Relaxed surfaces of LaLi3As2 (Pmn21)

Miller indices refer to the conventional cell with roughly a = 4.3 Å, b = 7.2 Å, c = 7.8 Å. A slab's termination, or an adsorbate's site, needn't be the most stable one. Unless it was free, the lattice is the bulk crystal's, which may come from another functional.

A (110) slab (12 As, 6 La and 18 Li atoms), relaxed in r2SCAN:
36
Lattice="7.8679 0 0 0 8.3961 0 0 0 27.8528" pbc="T T F"
Li 0.176 5.288 8.094
Li 6.292 0.859 9.215
As 0.212 7.455 9.314
As 6.981 3.412 9.418
La 1.478 1.662 10.161
Li 4.681 2.735 10.179
La 5.452 5.964 10.243
Li 0.678 5.212 10.7
As 4.407 0.339 11.037
As 3.038 4.327 11.271
Li 7.441 7.931 11.654
Li 2.566 7.069 12.005
Li 6.625 2.992 12.086
Li 3.404 2.082 12.649
As 0.625 1.376 12.987
As 6.905 5.755 12.956
Li 4.563 4.798 13.452
La 1.394 4.161 13.898
La 5.327 8.222 13.955
Li 0.629 7.586 14.401
As 4.559 2.611 14.866
As 2.971 6.628 14.897
Li 7.338 1.906 15.204
Li 2.691 0.995 15.767
Li 6.499 5.315 15.848
Li 3.507 4.452 16.199
As 6.972 8.057 16.581
As 0.474 3.649 16.816
Li 4.612 7.172 17.153
La 1.518 6.42 17.61
Li 0.747 1.252 17.674
La 5.412 2.326 17.692
As 3.047 0.575 18.434
As 4.146 4.928 18.538
Li 2.358 3.129 18.637
Li 4.11 7.096 19.758

A (110) slab (12 As, 6 La and 18 Li atoms), relaxed in r2SCAN with the first 14 atoms held:
36
Lattice="7.8679 0 0 0 8.3961 0 0 0 26.5755" pbc="T T F"
Li 2.486 5.098 11.316
Li 6.42 0.531 11.54
Li 3.48 8.241 11.955
As 6.978 3.516 12.274
As 0.7 7.512 12.396
Li 4.592 2.594 12.832
La 1.434 1.946 13.224
La 5.368 5.934 13.351
Li 0.658 5.286 13.744
As 4.634 0.368 14.179
As 3.044 4.365 14.301
Li 7.414 8.036 14.62
Li 2.486 7.349 15.036
Li 6.42 2.783 15.259
Li 6.364 6.967 8.589
Li 2.751 4.872 8.713
As 0.374 5.28 8.77
As 6.949 1.061 8.884
Li 4.643 0.47 9.422
La 1.452 7.963 9.525
La 5.733 3.604 9.607
Li 0.853 2.901 9.655
As 4.388 6.414 10.248
As 3.11 2.174 10.571
Li 7.532 5.711 11.06
Li 3.598 2.17 15.516
As 7.044 5.706 16.005
As 0.454 1.467 16.327
Li 4.787 4.979 16.921
La 1.799 4.276 16.968
La 5.385 8.314 17.05
Li 0.709 7.41 17.154
As 3.015 6.819 17.692
As 4.308 2.6 17.805
Li 6.685 3.009 17.863
Li 2.43 0.914 17.987

A (111) slab (16 As, 8 La and 24 Li atoms), relaxed in r2SCAN with the first 19 atoms held:
48
Lattice="8.3961 0 0 2.2515 8.7028 0 0 0 28.9527" pbc="T T F"
Li 5.802 1.564 12.04
As 4.88 3.96 12.555
As 6.283 8.24 12.707
La 2.462 2.044 12.841
Li 3.298 7.421 13.132
As 8.028 1.026 13.276
As 9.28 5.345 13.345
Li 8.552 8.047 14.135
La 6.45 5.655 14.407
Li 3.11 4.731 14.545
Li 8.756 3.351 14.863
Li 5.613 2.18 15.015
Li 5.802 8.677 15.403
As 2.629 2.37 15.918
As 4.031 6.65 16.069
La 0.211 0.454 16.204
Li 9.443 5.831 16.495
As 8.028 8.139 16.639
As 7.029 3.755 16.708
Li 8.308 7.794 8.002
Li 5.109 6.892 8.375
Li 7.959 2.983 8.801
Li 1.423 5.005 8.912
As 7.193 5.616 9.011
As 6.172 1.193 9.42
La 4.717 3.754 9.55
As 3.111 6.731 9.822
As 1.948 2.691 9.918
Li 3.694 0.589 10.128
Li 0.38 0.663 10.194
La 8.744 7.263 11.074
Li 5.343 6.382 11.179
Li 2.621 4.918 11.55
Li 7.952 3.533 11.763
Li 6.245 6.573 17.438
Li 0.93 3.13 17.791
La 4.213 4.223 17.871
Li 3.148 0.719 18.234
Li 6.538 1.886 18.313
Li 7.549 4.595 19.087
As 0.375 0.857 19.263
Li 3.53 7.115 19.446
As 1.653 5.072 19.463
La 8.373 7.787 19.621
As 5.884 6.282 19.876
As 4.612 1.976 20.053
La 1.951 2.558 20.899
Li 5.297 4.209 21.019

A (012) slab (12 As, 6 La and 18 Li atoms), relaxed in r2SCAN with the first 12 atoms held:
36
Lattice="4.3479 0 0 0 16.3788 0 0 0 25.4915" pbc="T T F"
Li 2.174 4.897 11.334
Li 0 7.096 11.27
Li 2.174 9.641 11.531
Li 2.174 0.27 12.018
La 2.174 13.378 12.378
As 2.174 7.159 12.62
As 0 15.478 12.691
As 2.174 2.806 12.909
As 0 11.279 13.064
Li 0 4.979 13.463
Li 0 1.401 13.904
La 0 8.554 14.221
Li 0 1.233 7.668
Li 2.174 15.176 8.379
Li 2.174 3.772 8.604
Li 2.174 10.672 8.684
As 2.174 1.213 8.864
La 2.174 7.249 9.106
As 0 9.191 9.33
As 0 5.012 9.545
As 2.174 13.063 9.536
Li 0 11.674 10.214
Li 0 14.484 10.15
La 0 2.237 10.798
Li 0 13.356 14.747
Li 2.174 11.184 14.829
Li 2.174 16.081 15.022
Li 2.174 6.559 15.637
La 2.174 3.27 15.95
As 0 5.362 16.011
As 2.174 13.61 16.228
As 0 1.106 16.39
As 2.174 9.098 16.399
Li 0 10.504 16.927
Li 0 7.592 17.306
La 0 14.981 17.544

A (100) slab (12 As, 6 La and 18 Li atoms), relaxed in r2SCAN:
36
Lattice="7.1827 0 0 0 7.8679 0 0 0 26.5097" pbc="T T F"
Li 5.286 5.837 6.607
Li 1.588 5.417 7.51
As 3.688 4.115 7.638
As 7.084 7.221 7.877
La 1.803 1.62 7.982
Li 5.212 2.239 8.461
La 5.443 5.488 9.784
As 3.646 0.7 10.024
As 0.137 3.066 9.993
Li 2.739 3.665 10.007
Li 6.366 0.629 10.094
Li 1.748 6.683 10.2
Li 5.201 2.591 12.031
As 3.517 4.709 12.125
La 1.69 1.525 12.248
Li 0.894 4.662 12.169
As 7.024 7.04 12.164
Li 4.347 7.456 12.17
Li 6.289 0.728 14.341
As 0.158 3.106 14.346
Li 2.835 3.522 14.339
La 5.493 5.459 14.261
As 3.666 0.775 14.385
Li 1.982 6.524 14.479
Li 5.435 2.75 16.31
Li 0.817 4.563 16.416
As 3.536 4.634 16.486
As 7.046 7 16.517
Li 4.444 7.599 16.503
La 1.739 1.554 16.725
Li 1.971 6.173 18.049
La 5.379 5.554 18.527
As 0.099 3.287 18.633
As 3.494 0.181 18.872
Li 5.595 1.484 18.999
Li 1.896 1.903 19.903
